Relaxed point defects in La3InSe6 (P21212)

Each is one defect in a periodic cell, named by the atoms that it adds and removes. Nearby atoms may have rearranged, and its site needn't be the most stable one. Unless it was free, the lattice is the bulk crystal's, which may come from another functional.

In in place of one La atom (In13La35Se72, charge -2), relaxed in r2SCAN:
120
Lattice="0 0 12.7452 14.5899 0 0 0 17.7882 0" pbc="T T T"
In 7.32 8.94 0.372
La 0.537 3.942 1.049
La 11.824 6.376 1.044
La 3.598 7.011 1.026
La 10.996 10.843 1.029
In 2.756 11.417 1.048
Se 4.568 0.325 1.101
Se 13.107 1.579 1.122
Se 9.889 3.875 1.096
Se 5.639 4.343 1.093
Se 0.286 7.048 1.051
Se 8.856 6.978 1.079
Se 14.167 10.664 1.052
Se 5.767 10.83 1.083
Se 8.979 13.458 1.091
La 14.177 13.786 1.054
Se 4.8 14.027 1.109
Se 1.509 16.228 1.144
Se 10.04 17.492 1.094
In 7.301 17.785 1.099
Se 5.797 7.298 3.139
Se 7.606 1.824 3.217
Se 1.551 1.938 3.187
La 10.927 1.949 3.226
La 4.526 2.529 3.217
Se 12.922 4.544 3.175
Se 2.597 5.012 3.159
La 7.829 4.967 3.208
Se 11.853 8.566 3.189
In 0.018 8.913 3.164
Se 2.718 9.085 3.243
Se 8.821 10.488 3.153
La 6.749 12.822 3.191
Se 12.02 12.77 3.18
La 10.095 15.252 3.215
La 3.673 15.808 3.239
Se 13.059 15.847 3.16
Se 7.028 15.992 3.24
Se 1.641 13.327 3.27
In 0.005 17.78 3.867
In 7.291 8.899 4.576
La 2.77 11.416 5.216
Se 4.57 0.307 5.349
Se 9.88 3.87 5.345
La 0.531 3.951 5.298
Se 5.647 4.327 5.34
La 11.812 6.365 5.296
La 3.607 6.955 5.287
Se 8.837 6.97 5.331
Se 0.262 7.057 5.309
Se 14.283 10.705 5.31
Se 5.756 10.822 5.335
La 10.988 10.848 5.284
Se 8.956 13.463 5.335
La 14.087 13.872 5.309
Se 10.049 17.489 5.347
In 7.308 0 5.35
Se 13.106 1.581 5.366
Se 4.732 13.917 5.364
Se 1.489 16.267 5.434
Se 1.553 1.964 7.426
Se 12.916 4.534 7.426
Se 2.589 5.02 7.423
Se 5.803 7.309 7.386
Se 11.849 8.58 7.423
In 0.014 8.887 7.423
Se 2.734 9.209 7.424
Se 8.805 10.48 7.39
Se 12.006 12.772 7.419
Se 1.689 13.21 7.431
Se 13.026 15.869 7.432
Se 7.607 1.815 7.471
La 10.935 1.944 7.477
La 4.527 2.526 7.469
La 7.827 4.963 7.462
La 6.769 12.821 7.472
La 10.073 15.257 7.472
La 3.668 15.82 7.499
Se 7.009 15.977 7.473
In 0.028 -0.002 8.085
In 7.297 8.899 8.855
La 11.815 6.36 9.545
La 3.618 6.957 9.537
Se 0.263 7.057 9.533
Se 14.284 10.7 9.541
La 10.994 10.846 9.53
In 7.309 0.001 9.601
Se 4.568 0.307 9.599
Se 13.111 1.569 9.614
La 0.527 3.945 9.55
Se 9.881 3.868 9.594
Se 5.646 4.33 9.585
Se 8.842 6.962 9.576
Se 5.753 10.824 9.583
La 2.767 11.419 9.632
Se 8.956 13.465 9.592
Se 4.734 13.918 9.602
La 14.086 13.867 9.551
Se 1.494 16.248 9.623
Se 10.05 17.493 9.594
Se 5.813 7.327 11.645
Se 11.851 8.564 11.65
Se 2.715 9.087 11.595
Se 8.828 10.486 11.602
Se 1.644 13.326 11.597
Se 7.609 1.826 11.718
Se 1.555 1.936 11.682
La 10.934 1.951 11.723
La 4.531 2.531 11.722
Se 12.922 4.54 11.675
Se 2.597 5.008 11.667
La 7.82 4.974 11.717
In 0.016 8.902 11.685
La 6.754 12.818 11.748
Se 12.022 12.769 11.659
La 10.091 15.25 11.718
Se 13.051 15.838 11.717
Se 7.026 15.988 11.704
La 3.678 15.807 11.755
In 0.014 17.777 12.363

In in place of one La atom (In13La35Se72, charge -1, atomic moments summing to 0.7 μB), relaxed in r2SCAN:
120
Lattice="0 0 12.7452 14.5899 0 0 0 17.7882 0" pbc="T T T"
In 7.258 8.938 0.383
La 11.81 6.372 1.046
La 3.597 6.989 1.028
Se 0.278 7.052 1.049
La 10.983 10.848 1.029
In 2.708 11.436 1.043
In 7.308 0.006 1.098
Se 4.573 0.323 1.099
Se 13.101 1.577 1.128
La 0.527 3.938 1.051
Se 9.881 3.881 1.098
Se 5.632 4.345 1.09
Se 8.834 6.992 1.078
Se 14.271 10.683 1.053
Se 5.671 10.848 1.077
Se 8.967 13.459 1.09
La 14.146 13.81 1.053
Se 4.759 13.985 1.105
Se 1.509 16.227 1.143
Se 10.045 17.49 1.096
Se 5.789 7.304 3.135
Se 8.792 10.49 3.127
Se 7.606 1.825 3.22
Se 1.555 1.934 3.188
La 10.926 1.956 3.233
La 4.528 2.535 3.221
Se 12.922 4.551 3.18
Se 2.59 5.017 3.162
La 7.827 4.97 3.208
Se 11.857 8.587 3.176
In 0.016 8.9 3.163
Se 2.715 9.162 3.169
La 6.745 12.833 3.197
Se 12.024 12.763 3.172
Se 1.702 13.251 3.164
La 10.091 15.253 3.215
La 3.697 15.831 3.228
Se 13.064 15.84 3.17
Se 7.023 15.991 3.23
In 0.014 17.776 3.877
In 7.293 8.895 4.574
La 2.79 11.411 5.227
Se 4.567 0.305 5.349
La 0.529 3.937 5.3
Se 5.643 4.34 5.338
La 11.814 6.372 5.295
La 3.606 6.961 5.279
Se 8.839 6.974 5.33
Se 0.282 7.069 5.304
Se 14.295 10.705 5.3
Se 5.761 10.819 5.334
La 10.975 10.849 5.28
Se 8.959 13.459 5.334
La 14.097 13.842 5.297
Se 10.048 17.486 5.345
In 7.308 0.004 5.351
Se 13.106 1.571 5.374
Se 9.88 3.876 5.351
Se 4.732 13.917 5.356
Se 1.508 16.21 5.387
Se 1.556 1.936 7.436
Se 12.924 4.548 7.428
Se 2.587 5.017 7.417
Se 5.795 7.308 7.385
Se 11.858 8.592 7.424
In 0.015 8.894 7.424
Se 2.741 9.213 7.422
Se 8.805 10.481 7.39
Se 12.017 12.766 7.418
Se 1.694 13.196 7.429
Se 13.057 15.843 7.434
Se 7.607 1.817 7.471
La 10.932 1.949 7.48
La 4.529 2.527 7.469
La 7.825 4.965 7.465
La 6.775 12.825 7.469
La 10.08 15.258 7.471
La 3.675 15.818 7.491
Se 7.009 15.979 7.471
In 0.019 17.777 8.13
In 7.295 8.894 8.847
La 11.819 6.368 9.55
La 3.616 6.959 9.535
Se 0.285 7.068 9.541
Se 14.295 10.706 9.549
La 10.974 10.85 9.537
In 7.309 0.004 9.6
Se 4.567 0.303 9.596
Se 13.106 1.571 9.625
La 0.529 3.937 9.553
Se 9.883 3.875 9.596
Se 5.641 4.34 9.585
Se 8.845 6.969 9.578
Se 5.757 10.821 9.582
La 2.787 11.413 9.618
Se 8.96 13.461 9.59
La 14.095 13.839 9.554
Se 4.731 13.919 9.6
Se 1.506 16.203 9.639
Se 10.049 17.489 9.596
Se 5.794 7.319 11.639
Se 8.798 10.483 11.639
Se 7.608 1.827 11.717
Se 1.558 1.933 11.684
La 10.928 1.958 11.729
La 4.531 2.537 11.715
Se 12.922 4.547 11.675
Se 2.59 5.017 11.666
La 7.819 4.976 11.717
Se 11.857 8.586 11.663
In 0.014 8.897 11.684
Se 2.711 9.159 11.665
La 6.753 12.829 11.734
Se 12.026 12.764 11.665
Se 1.705 13.255 11.692
La 10.09 15.252 11.718
Se 13.062 15.836 11.698
Se 7.02 15.986 11.71
La 3.693 15.833 11.754
In 0.011 17.782 12.38
